Relaxed structures: P6/mmm LaZn5(10-10) on Cmcm ScSi(111)

5 cells of LaZn5(10-10) on 4 of ScSi(111), with [1-210] along [10-1]; the film is strained by +0.5% and −2.5% in the plane and +1.1% along its normal. The learned potential PET-MAD placed the film on the substrate, for up to three pairs of terminations. DFT then relaxed up to 6 Å on each side of the interface, with the rest of the substrate held and the rest of the film rigid, and the same atoms of each slab alone.

The interface (15 La, 40 Sc, 40 Si and 75 Zn atoms), relaxed in r2SCAN+rVV10:
170
Lattice="1.4907 5.2041 0 -19.8259 5.2041 0 0 0 38.4" pbc="T T F"
Si -0.923 0.492 6.579
Si -15.419 5.696 6.579
Si -10.09 5.696 6.579
Si -4.761 5.696 6.579
Sc -10.266 2.993 6.884
Sc -4.937 2.993 6.884
Sc 0.392 2.993 6.884
Sc -14.105 8.197 6.884
Si -7.604 2.292 7.41
Si -2.275 2.292 7.41
Sc -18.143 5.088 7.394
Sc -12.814 5.088 7.394
Sc -7.485 5.088 7.394
Sc -2.156 5.088 7.394
Si -16.772 7.497 7.41
Si -11.443 7.497 7.41
Si -11.55 3.148 9.249
Si -6.221 3.148 9.249
Si -0.892 3.148 9.249
Si -15.389 8.352 9.249
Sc -1.05 0.393 9.38
Sc -15.547 5.597 9.38
Sc -10.217 5.597 9.38
Sc -4.888 5.597 9.38
Sc -8.965 2.419 9.948
Sc -3.636 2.419 9.948
Sc -18.133 7.623 9.948
Sc -12.804 7.623 9.948
Si -18.325 4.866 10.114
Si -12.996 4.866 10.114
Si -7.667 4.866 10.114
Si -2.337 4.866 10.114
Si -16.85 5.709 11.816
Si -11.521 5.709 11.816
Si -6.192 5.709 11.816
Si -0.863 5.709 11.816
Sc -6.401 2.953 11.968
Sc -1.071 2.953 11.968
Sc -15.568 8.157 11.968
Sc -10.239 8.157 11.968
Sc -14.283 4.973 12.545
Sc -8.953 4.973 12.545
Sc -3.624 4.973 12.545
Sc -18.121 10.177 12.545
Si -3.833 2.217 12.697
Si -18.329 7.421 12.697
Si -13 7.421 12.697
Si -7.671 7.421 12.697
Si -7.705 3.091 14.44
Si -2.368 3.084 14.407
Si -11.521 8.279 14.403
Sc -17.077 5.506 14.544
Sc -1.066 5.519 14.549
Si -16.867 8.254 14.452
Sc -11.726 5.547 14.578
Sc -6.412 5.544 14.611
Sc -5.127 2.361 15.04
Sc 0.2 2.313 15.145
Sc -8.957 7.596 15.124
Si -14.488 4.789 15.233
Sc -14.313 7.554 15.195
Si -9.114 4.838 15.325
Si -3.829 4.812 15.302
Si -18.355 9.951 15.271
Si -18.396 5.629 16.988
Si -13.075 5.672 17.001
Si -2.33 5.701 16.98
Sc -2.533 2.951 17.135
Sc -11.755 8.091 17.143
Sc -7.866 2.943 17.234
Si -7.692 5.694 17.206
Sc -17.081 8.071 17.379
Sc -15.764 4.977 17.518
Si -5.204 2.33 17.617
Sc 0.208 4.885 17.678
Sc -10.464 5.038 17.69
Si 0.006 2.178 17.845
Si -9.166 7.491 17.812
Sc -5.035 5.047 17.903
Si -14.481 7.447 17.995
Zn -13.437 4.806 19.311
Zn -17.867 5.303 19.369
Zn -1.688 1.645 19.572
Zn -2.567 5.755 19.641
Zn -9.573 3.405 19.665
Zn -5.901 2.342 19.773
Zn -10.532 7.924 20.015
Zn -3.502 3.252 20.079
Zn -7.31 4.304 20.125
Zn -15.414 6.312 20.114
Zn -14.441 8.996 20.135
Zn -6.615 6.792 20.28
Zn -19.129 7.402 20.287
Zn 1.278 4.927 20.512
Zn -11.251 5.18 20.516
Zn -12.865 7.094 20.592
Zn -1.082 3.99 20.777
Zn -4.925 5.084 20.92
Zn -8.943 6.13 20.903
Zn -16.862 8.261 20.886
Zn -14.841 7.64 22.397
La -13.671 4.514 22.483
Zn -2.999 4.466 22.548
La -17.583 5.627 22.546
La -1.847 1.412 22.597
Zn 0.956 3.509 22.593
Zn -6.969 5.549 22.581
Zn -10.931 6.639 22.557
La -5.68 2.474 22.694
La -9.669 3.499 22.661
Zn -4.96 5.076 24.146
Zn -12.923 7.131 24.119
Zn -16.83 8.202 24.116
Zn -1.023 3.996 24.15
Zn -8.937 6.113 24.153
Zn 0.601 2.192 24.932
Zn -3.364 3.233 24.932
Zn -7.329 4.274 24.932
Zn 1.346 4.795 24.932
Zn -11.294 5.314 24.932
Zn -2.619 5.835 24.932
Zn -15.259 6.355 24.932
Zn -6.585 6.876 24.932
Zn -10.55 7.917 24.932
Zn -14.515 8.958 24.932
Zn -1.755 1.411 25.718
Zn -5.72 2.452 25.718
Zn -9.685 3.493 25.718
Zn -13.651 4.534 25.718
Zn -17.616 5.574 25.718
Zn 0.226 0.888 27.258
Zn -3.74 1.929 27.258
Zn -7.705 2.97 27.258
Zn -11.67 4.011 27.258
La -1.009 4.014 27.259
Zn -15.635 5.052 27.258
La -4.974 5.055 27.259
La -8.939 6.095 27.259
La -12.904 7.136 27.259
La -16.869 8.177 27.259
Zn -1.758 1.411 28.815
Zn -5.723 2.451 28.815
Zn -9.688 3.492 28.815
Zn -13.654 4.533 28.815
Zn -17.619 5.574 28.815
Zn 0.587 2.159 29.603
Zn -3.378 3.2 29.603
Zn -7.343 4.241 29.603
Zn 1.352 4.822 29.597
Zn -11.308 5.282 29.603
Zn -2.614 5.863 29.597
Zn -15.273 6.322 29.603
Zn -6.579 6.904 29.597
Zn -10.544 7.944 29.597
Zn -14.509 8.985 29.597
Zn -1.013 4.013 30.371
Zn -4.978 5.054 30.371
Zn -8.943 6.095 30.371
Zn -12.909 7.136 30.371
Zn -16.874 8.177 30.371
La -1.76 1.407 31.936
La -5.725 2.448 31.936
La -9.69 3.489 31.936
Zn 0.97 3.488 31.851
La -13.655 4.53 31.936
Zn -2.995 4.529 31.851
La -17.621 5.571 31.936
Zn -6.961 5.57 31.851
Zn -10.926 6.611 31.851
Zn -14.891 7.652 31.851

The strained slab of P6/mmm LaZn5(10-10) alone (15 La and 75 Zn atoms), relaxed in r2SCAN+rVV10:
90
Lattice="1.4907 5.2041 0 -19.8259 5.2041 0 0 0 25.6" pbc="T T F"
Zn -1.75 1.397 6.584
Zn -5.715 2.438 6.584
Zn -9.681 3.479 6.584
Zn -13.646 4.519 6.584
Zn -17.61 5.56 6.584
Zn -1.004 3.999 7.031
Zn -4.97 5.04 7.031
Zn -8.935 6.081 7.033
Zn -12.9 7.121 7.026
Zn -16.865 8.162 7.033
Zn 0.609 2.177 7.322
Zn -3.357 3.218 7.322
Zn -7.322 4.259 7.322
Zn 1.347 4.779 7.322
Zn -11.288 5.301 7.322
Zn -2.618 5.819 7.322
Zn -15.251 6.341 7.322
Zn -6.583 6.86 7.322
Zn -10.55 7.901 7.321
Zn -14.512 8.941 7.321
La -1.75 1.395 9.597
La -5.715 2.436 9.597
La -9.681 3.477 9.597
Zn 0.978 3.477 9.574
La -13.645 4.518 9.598
Zn -2.987 4.518 9.574
La -17.61 5.559 9.597
Zn -6.952 5.559 9.574
Zn -10.917 6.6 9.574
Zn -14.883 7.641 9.574
Zn -1.004 3.998 11.168
Zn -4.969 5.038 11.168
Zn -8.934 6.079 11.168
Zn -12.899 7.12 11.168
Zn -16.865 8.161 11.168
Zn 0.607 2.177 11.957
Zn -3.358 3.217 11.957
Zn -7.323 4.258 11.957
Zn 1.351 4.779 11.957
Zn -11.289 5.299 11.957
Zn -2.614 5.82 11.957
Zn -15.254 6.34 11.957
Zn -6.579 6.861 11.957
Zn -10.544 7.902 11.957
Zn -14.509 8.943 11.957
Zn -1.749 1.396 12.743
Zn -5.715 2.437 12.743
Zn -9.68 3.478 12.743
Zn -13.645 4.518 12.743
Zn -17.61 5.559 12.743
Zn 0.231 0.873 14.283
Zn -3.734 1.914 14.283
Zn -7.699 2.955 14.283
Zn -11.665 3.996 14.283
La -1.003 3.998 14.284
Zn -15.63 5.037 14.283
La -4.968 5.039 14.284
La -8.934 6.08 14.284
La -12.899 7.121 14.284
La -16.864 8.162 14.284
Zn -1.752 1.395 15.84
Zn -5.718 2.436 15.84
Zn -9.683 3.477 15.84
Zn -13.648 4.518 15.84
Zn -17.613 5.559 15.84
Zn 0.593 2.144 16.628
Zn -3.372 3.185 16.628
Zn -7.337 4.225 16.628
Zn 1.357 4.807 16.622
Zn -11.302 5.266 16.628
Zn -2.608 5.848 16.622
Zn -15.268 6.307 16.628
Zn -6.573 6.888 16.622
Zn -10.539 7.929 16.622
Zn -14.504 8.97 16.622
Zn -1.007 3.998 17.396
Zn -4.973 5.039 17.396
Zn -8.938 6.08 17.396
Zn -12.903 7.12 17.396
Zn -16.868 8.161 17.396
Zn 0.975 3.473 18.875
Zn -2.99 4.514 18.875
Zn -6.955 5.555 18.875
Zn -10.92 6.596 18.875
Zn -14.885 7.637 18.875
La -1.754 1.392 18.961
La -5.72 2.433 18.961
La -9.685 3.474 18.961
La -13.65 4.514 18.961
La -17.615 5.555 18.961

The interface (15 La, 40 Sc, 40 Si and 75 Zn atoms), relaxed in r2SCAN+rVV10:
170
Lattice="1.4907 5.2041 0 -19.8259 5.2041 0 0 0 40.32" pbc="T T F"
Si -0.923 0.492 7.219
Si -15.419 5.696 7.219
Si -10.09 5.696 7.219
Si -4.761 5.696 7.219
Sc -10.266 2.993 7.524
Sc -4.937 2.993 7.524
Sc 0.392 2.993 7.524
Sc -14.105 8.197 7.524
Si -7.604 2.292 8.05
Si -2.275 2.292 8.05
Sc -18.143 5.088 8.034
Sc -12.814 5.088 8.034
Sc -7.485 5.088 8.034
Sc -2.156 5.088 8.034
Si -16.772 7.497 8.05
Si -11.443 7.497 8.05
Si -11.55 3.148 9.889
Si -6.221 3.148 9.889
Si -0.892 3.148 9.889
Si -15.389 8.352 9.889
Sc -1.05 0.393 10.02
Sc -15.547 5.597 10.02
Sc -10.217 5.597 10.02
Sc -4.888 5.597 10.02
Sc -8.965 2.419 10.588
Sc -3.636 2.419 10.588
Sc -18.133 7.623 10.588
Sc -12.804 7.623 10.588
Si -18.325 4.866 10.754
Si -12.996 4.866 10.754
Si -7.667 4.866 10.754
Si -2.337 4.866 10.754
Si -16.85 5.709 12.456
Si -11.521 5.709 12.456
Si -6.192 5.709 12.456
Si -0.863 5.709 12.456
Sc -6.401 2.953 12.608
Sc -1.071 2.953 12.608
Sc -15.568 8.157 12.608
Sc -10.239 8.157 12.608
Sc -14.283 4.973 13.185
Sc -8.953 4.973 13.185
Sc -3.624 4.973 13.185
Sc -18.121 10.177 13.185
Si -3.833 2.217 13.337
Si -18.329 7.421 13.337
Si -13 7.421 13.337
Si -7.671 7.421 13.337
Si -11.523 8.303 15.027
Si -7.679 3.05 15.071
Si -2.369 3.062 15.066
Si -16.853 8.302 15.052
Sc -17.052 5.543 15.216
Sc -11.736 5.536 15.177
Sc -6.417 5.518 15.203
Sc -1.078 5.528 15.267
Sc 0.223 2.37 15.723
Sc -5.133 2.341 15.844
Sc -8.972 7.534 15.812
Sc -14.274 7.585 15.773
Si -14.488 4.836 15.92
Si -9.171 4.763 15.881
Si -3.804 4.798 15.918
Si -18.293 10.034 15.937
Si -7.776 5.618 17.692
Si -12.988 5.731 17.655
Si -18.291 5.753 17.734
Sc -11.719 8.185 17.718
Sc -2.534 2.85 17.804
Sc -17.011 8.202 17.78
Sc -7.903 2.833 17.869
Si -2.397 5.596 17.882
Sc -10.475 4.859 18.182
Sc -5.179 4.984 18.167
Si 0.107 2.336 18.353
Sc -15.702 5.017 18.388
Sc 0.311 5.105 18.406
Si -14.357 7.493 18.526
Si -9.264 7.316 18.628
Si -5.22 2.271 18.666
Zn -18.549 5.137 20.335
Zn -2.547 1.197 20.729
Zn -6.602 2.177 20.68
Zn -10.518 3.367 20.72
La -7.839 5.408 20.728
La -12.057 6.323 20.672
La -3.658 4.342 20.803
Zn -14.614 4.239 20.898
La -15.906 7.394 21.019
La 0.069 3.13 21.092
Zn -8.531 2.762 22.317
Zn -12.576 3.683 22.336
Zn -0.597 0.527 22.374
Zn -4.586 1.755 22.37
Zn -16.645 4.789 22.352
Zn -6.204 3.525 23.099
Zn -10.203 4.543 23.088
Zn -5.453 6.107 23.082
Zn -9.43 7.142 23.069
Zn -2.258 2.449 23.186
Zn -1.533 5.088 23.199
Zn -14.169 5.54 23.224
Zn -13.455 8.134 23.155
Zn -18.164 6.589 23.274
Zn -17.387 9.191 23.317
Zn -3.896 4.282 23.939
Zn -7.829 5.32 23.875
Zn -11.773 6.362 23.882
Zn 0.081 3.261 24.106
Zn -15.775 7.368 24.066
La -0.659 0.648 25.531
La -4.625 1.675 25.538
La -8.57 2.71 25.502
La -12.522 3.747 25.521
La -16.495 4.771 25.523
Zn -5.861 4.81 25.527
Zn -9.803 5.848 25.502
Zn -13.748 6.85 25.53
Zn -1.924 3.771 25.557
Zn -17.749 7.896 25.603
Zn 0.097 3.232 27.134
Zn -3.869 4.273 27.134
Zn -7.834 5.314 27.134
Zn -11.799 6.354 27.134
Zn -15.764 7.395 27.134
Zn -2.258 2.451 27.921
Zn -6.223 3.492 27.921
Zn -10.188 4.533 27.921
Zn -1.513 5.054 27.921
Zn -14.153 5.574 27.921
Zn -5.478 6.095 27.921
Zn -18.118 6.614 27.921
Zn -9.444 7.135 27.921
Zn -13.409 8.176 27.921
Zn -17.374 9.217 27.921
Zn -0.65 0.627 28.665
Zn -4.615 1.667 28.665
Zn -8.581 2.708 28.665
Zn -12.546 3.749 28.665
Zn -16.511 4.79 28.665
La 0.098 3.23 30.208
La -3.868 4.271 30.208
La -7.833 5.312 30.208
La -11.798 6.353 30.208
La -15.763 7.393 30.208
Zn -2.631 1.148 30.259
Zn -6.596 2.189 30.259
Zn -10.562 3.23 30.259
Zn -14.527 4.271 30.259
Zn -18.492 5.312 30.259
Zn -0.655 0.625 32.086
Zn -4.62 1.666 32.086
Zn -8.585 2.707 32.086
Zn -12.55 3.748 32.086
Zn -16.515 4.788 32.086
Zn -2.247 2.508 32.455
Zn -6.212 3.549 32.455
Zn -10.178 4.59 32.455
Zn -1.537 4.988 32.457
Zn -14.143 5.63 32.455
Zn -5.502 6.029 32.457
Zn -18.108 6.671 32.455
Zn -9.467 7.07 32.457
Zn -13.433 8.111 32.457
Zn -17.398 9.151 32.457
Zn 0.088 3.226 33.23
Zn -3.877 4.267 33.23
Zn -7.842 5.308 33.23
Zn -11.807 6.348 33.23
Zn -15.773 7.389 33.23

The strained slab of P6/mmm LaZn5(10-10) alone (15 La and 75 Zn atoms), relaxed in r2SCAN+rVV10:
90
Lattice="1.4907 5.2041 0 -19.8259 5.2041 0 0 0 25.6" pbc="T T F"
Zn -2.626 1.157 6.63
Zn -6.59 2.198 6.63
Zn -10.555 3.24 6.63
La 0.102 3.236 6.618
Zn -14.521 4.28 6.63
La -3.861 4.282 6.618
Zn -18.486 5.322 6.63
La -7.826 5.321 6.618
La -11.795 6.359 6.618
La -15.759 7.4 6.618
Zn -0.644 0.634 8.103
Zn -4.607 1.68 8.103
Zn -8.573 2.72 8.104
Zn -12.539 3.756 8.103
Zn -16.504 4.798 8.104
Zn -2.244 2.482 8.913
Zn -6.21 3.523 8.915
Zn -10.176 4.564 8.915
Zn -1.515 5.04 8.917
Zn -14.141 5.604 8.915
Zn -5.479 6.08 8.916
Zn -18.106 6.644 8.915
Zn -9.444 7.12 8.916
Zn -13.41 8.161 8.916
Zn -17.375 9.202 8.915
Zn 0.104 3.242 9.738
Zn -3.862 4.28 9.738
Zn -7.827 5.322 9.738
Zn -11.792 6.364 9.738
Zn -15.757 7.404 9.738
La -0.641 0.639 11.257
La -4.607 1.679 11.257
La -8.572 2.72 11.257
La -12.537 3.762 11.257
Zn -1.879 3.761 11.277
La -16.502 4.802 11.257
Zn -5.845 4.802 11.277
Zn -9.81 5.842 11.277
Zn -13.775 6.883 11.277
Zn -17.74 7.924 11.277
Zn 0.103 3.241 12.864
Zn -3.862 4.282 12.864
Zn -7.827 5.323 12.864
Zn -11.792 6.363 12.864
Zn -15.757 7.404 12.864
Zn -2.251 2.46 13.65
Zn -6.216 3.501 13.65
Zn -10.181 4.542 13.65
Zn -14.146 5.582 13.65
Zn -18.111 6.623 13.65
Zn -1.506 5.063 13.65
Zn -5.471 6.104 13.65
Zn -9.437 7.144 13.65
Zn -13.402 8.185 13.65
Zn -17.367 9.226 13.65
Zn -0.643 0.635 14.394
Zn -4.608 1.676 14.394
Zn -8.574 2.717 14.394
Zn -12.539 3.758 14.394
Zn -16.504 4.799 14.394
La 0.105 3.239 15.937
La -3.861 4.28 15.937
La -7.826 5.321 15.937
La -11.791 6.362 15.937
La -15.756 7.402 15.937
Zn -2.624 1.157 15.989
Zn -6.59 2.198 15.989
Zn -10.555 3.239 15.989
Zn -14.52 4.28 15.989
Zn -18.485 5.321 15.989
Zn -0.648 0.634 17.815
Zn -4.613 1.675 17.815
Zn -8.578 2.716 17.815
Zn -12.543 3.757 17.815
Zn -16.508 4.797 17.815
Zn -2.24 2.517 18.184
Zn -6.205 3.558 18.184
Zn -10.171 4.599 18.184
Zn -1.53 4.997 18.186
Zn -14.136 5.639 18.184
Zn -5.495 6.038 18.186
Zn -18.101 6.68 18.184
Zn -9.461 7.079 18.186
Zn -13.426 8.12 18.186
Zn -17.391 9.16 18.186
Zn 0.095 3.235 18.959
Zn -3.87 4.276 18.959
Zn -7.835 5.316 18.959
Zn -11.8 6.357 18.959
Zn -15.766 7.398 18.959

The interface (15 La, 40 Sc, 40 Si and 75 Zn atoms), relaxed in r2SCAN+rVV10:
170
Lattice="1.4907 5.2041 0 -19.8259 5.2041 0 0 0 40.32" pbc="T T F"
Si -0.923 0.492 7.34
Si -15.419 5.696 7.34
Si -10.09 5.696 7.34
Si -4.761 5.696 7.34
Sc -10.266 2.993 7.645
Sc -4.937 2.993 7.645
Sc 0.392 2.993 7.645
Sc -14.105 8.197 7.645
Si -7.604 2.292 8.171
Si -2.275 2.292 8.171
Sc -18.143 5.088 8.155
Sc -12.814 5.088 8.155
Sc -7.485 5.088 8.155
Sc -2.156 5.088 8.155
Si -16.772 7.497 8.171
Si -11.443 7.497 8.171
Si -11.55 3.148 10.01
Si -6.221 3.148 10.01
Si -0.892 3.148 10.01
Si -15.389 8.352 10.01
Sc -1.05 0.393 10.141
Sc -15.547 5.597 10.141
Sc -10.217 5.597 10.141
Sc -4.888 5.597 10.141
Sc -8.965 2.419 10.709
Sc -3.636 2.419 10.709
Sc -18.133 7.623 10.709
Sc -12.804 7.623 10.709
Si -18.325 4.866 10.875
Si -12.996 4.866 10.875
Si -7.667 4.866 10.875
Si -2.337 4.866 10.875
Si -16.85 5.709 12.577
Si -11.521 5.709 12.577
Si -6.192 5.709 12.577
Si -0.863 5.709 12.577
Sc -6.401 2.953 12.729
Sc -1.071 2.953 12.729
Sc -15.568 8.157 12.729
Sc -10.239 8.157 12.729
Sc -14.283 4.973 13.306
Sc -8.953 4.973 13.306
Sc -3.624 4.973 13.306
Sc -18.121 10.177 13.306
Si -3.833 2.217 13.458
Si -18.329 7.421 13.458
Si -13 7.421 13.458
Si -7.671 7.421 13.458
Si -7.689 3.09 15.162
Si -2.377 3.068 15.193
Si -16.875 8.265 15.223
Si -11.5 8.28 15.154
Sc -17.085 5.52 15.326
Sc -11.696 5.532 15.283
Sc -6.413 5.534 15.334
Sc -1.118 5.517 15.346
Sc 0.185 2.339 15.931
Sc -8.962 7.549 15.934
Sc -14.295 7.575 15.893
Sc -5.146 2.32 15.959
Si -14.462 4.797 15.97
Si -9.19 4.788 16.052
Si -3.869 4.767 16.085
Si -18.349 9.991 16.052
Si -12.95 5.752 17.597
Si -7.702 5.699 17.715
Sc -7.903 2.902 17.849
Sc -2.61 2.863 17.936
Si -18.417 5.624 17.869
Si -2.472 5.637 17.881
Sc -11.667 8.164 17.913
Sc -17.07 8.07 18.116
Sc -15.772 4.958 18.251
Sc 0.148 4.976 18.4
Sc -5.179 4.887 18.537
Sc -10.382 4.945 18.606
Si -14.347 7.47 18.627
Si -0.004 2.215 18.654
Si -5.43 2.113 18.84
Si -9.047 7.411 18.804
Zn -13.296 5.171 19.813
Zn -7.669 4.992 20.004
Zn -3.881 3.12 20.391
Zn -15.63 6.515 20.453
Zn -1.561 2.217 20.685
Zn 0.541 3.503 20.669
La -18.801 5.616 21.057
La -2.3 5.462 21.22
La -7.771 2.232 21.367
Zn -5.399 4.518 21.546
La -10.422 8.071 21.551
La -14.039 8.962 21.583
Zn -9.405 5.02 21.674
Zn -17.03 7.934 21.753
Zn -13.141 6.046 21.969
Zn -3.485 3.192 23.032
Zn 0.698 2.857 23.13
Zn -7.23 4.774 23.189
Zn -15.333 6.537 23.177
Zn -11.182 5.518 23.309
Zn -1.575 1.69 23.547
Zn -4.791 5.377 23.906
Zn -5.727 2.822 23.994
Zn -9.526 3.763 23.957
Zn -8.865 6.44 23.98
Zn -1.049 4.286 24.14
Zn -13.559 4.817 24.11
Zn -17.595 6.022 24.103
Zn -12.798 7.421 24.084
Zn -16.718 8.559 24.127
Zn 1.371 5.125 24.514
Zn -3.97 1.046 24.551
Zn -6.489 7.131 24.669
Zn -14.418 9.334 24.732
Zn -10.412 8.252 24.765
La 0.689 2.537 26.35
La -3.276 3.578 26.35
La -7.242 4.619 26.35
La -11.207 5.659 26.35
La -15.172 6.7 26.35
Zn -0.547 5.659 26.351
Zn -4.513 6.7 26.351
Zn -8.478 7.741 26.351
Zn -12.443 8.782 26.351
Zn -16.408 9.823 26.351
Zn 1.434 5.139 27.932
Zn -2.531 6.18 27.932
Zn -6.497 7.221 27.932
Zn -10.462 8.261 27.932
Zn -14.427 9.302 27.932
Zn -1.672 1.746 28.679
Zn -5.637 2.786 28.679
Zn -9.602 3.827 28.679
Zn -0.918 4.368 28.683
Zn -13.568 4.868 28.679
Zn -4.883 5.409 28.683
Zn -17.533 5.909 28.679
Zn -8.848 6.45 28.683
Zn -12.813 7.491 28.683
Zn -16.779 8.531 28.683
Zn 0.686 2.533 29.448
Zn -3.28 3.574 29.448
Zn -7.245 4.614 29.448
Zn -11.21 5.655 29.448
Zn -15.175 6.696 29.448
Zn -1.296 3.055 30.948
Zn -5.262 4.096 30.948
Zn -9.227 5.137 30.948
Zn -13.192 6.178 30.948
Zn -17.157 7.218 30.948
La 1.433 5.136 31.088
La -2.532 6.177 31.088
La -6.498 7.217 31.088
La -10.463 8.258 31.088
La -14.428 9.299 31.088
Zn 0.682 2.533 32.763
Zn -3.283 3.573 32.763
Zn -7.248 4.614 32.763
Zn -11.214 5.655 32.763
Zn -15.179 6.696 32.763
Zn -1.676 1.67 33.145
Zn -5.641 2.711 33.145
Zn -9.606 3.752 33.145
Zn -0.922 4.436 33.143
Zn -13.571 4.793 33.145
Zn -4.887 5.477 33.143
Zn -17.537 5.834 33.145
Zn -8.852 6.518 33.143
Zn -12.818 7.559 33.143
Zn -16.783 8.599 33.143

The strained slab of P6/mmm LaZn5(10-10) alone (15 La and 75 Zn atoms), relaxed in r2SCAN+rVV10:
90
Lattice="1.4907 5.2041 0 -19.8259 5.2041 0 0 0 26.88" pbc="T T F"
Zn -5.663 2.821 6.617
Zn -13.027 7.417 6.674
Zn -3.258 3.326 7.119
Zn -7.48 4.462 7.121
Zn -15.444 6.765 7.115
La -10.498 8.186 8.534
Zn -1.322 2.968 8.633
La 1.361 5.033 8.577
Zn -9.324 5.082 8.643
La -2.6 6.008 8.607
La -6.588 7.082 8.603
La -14.503 9.266 8.622
Zn -5.279 4.169 8.692
Zn -13.296 5.963 8.691
Zn -17.322 7.104 8.662
Zn 0.592 2.438 10.158
Zn -3.362 3.433 10.22
Zn -7.321 4.489 10.215
Zn -11.27 5.579 10.152
Zn -15.243 6.644 10.214
Zn -1.74 1.62 10.916
Zn -5.715 2.663 10.93
Zn -9.686 3.717 10.916
Zn -8.919 6.362 10.944
Zn -12.873 7.41 10.941
Zn -16.867 8.455 10.923
Zn -0.99 4.264 10.954
Zn -13.638 4.764 10.975
Zn -4.95 5.318 10.996
Zn -17.614 5.814 10.963
Zn 1.356 5.044 11.743
Zn -2.596 6.088 11.75
Zn -6.57 7.131 11.746
Zn -10.536 8.163 11.73
Zn -14.509 9.196 11.747
La 0.614 2.441 13.335
La -3.351 3.481 13.335
La -7.317 4.522 13.335
La -11.282 5.563 13.335
Zn -0.623 5.563 13.336
La -15.247 6.604 13.335
Zn -4.588 6.604 13.336
Zn -8.553 7.645 13.336
Zn -12.518 8.685 13.336
Zn -16.483 9.726 13.336
Zn 1.359 5.043 14.917
Zn -2.606 6.083 14.917
Zn -6.572 7.124 14.917
Zn -10.537 8.165 14.917
Zn -14.502 9.206 14.917
Zn -1.747 1.649 15.664
Zn -5.712 2.69 15.664
Zn -9.678 3.731 15.664
Zn -0.993 4.272 15.669
Zn -13.643 4.772 15.664
Zn -4.958 5.313 15.669
Zn -17.608 5.812 15.664
Zn -8.923 6.354 15.669
Zn -12.889 7.394 15.669
Zn -16.854 8.435 15.669
Zn 0.611 2.436 16.434
Zn -3.355 3.477 16.434
Zn -7.32 4.518 16.434
Zn -11.285 5.559 16.434
Zn -15.25 6.6 16.434
Zn -1.372 2.959 17.933
Zn -5.337 3.999 17.933
Zn -9.302 5.04 17.933
Zn -13.267 6.081 17.933
Zn -17.232 7.122 17.933
La 1.358 5.039 18.073
La -2.607 6.08 18.073
La -6.573 7.121 18.073
La -10.538 8.162 18.073
La -14.503 9.203 18.073
Zn 0.607 2.436 19.748
Zn -3.358 3.477 19.748
Zn -7.323 4.518 19.748
Zn -11.289 5.559 19.748
Zn -15.254 6.599 19.748
Zn -1.751 1.574 20.131
Zn -5.716 2.615 20.131
Zn -9.681 3.656 20.131
Zn -0.997 4.34 20.128
Zn -13.646 4.697 20.131
Zn -4.962 5.381 20.128
Zn -17.612 5.737 20.131
Zn -8.928 6.421 20.128
Zn -12.893 7.462 20.128
Zn -16.858 8.503 20.128
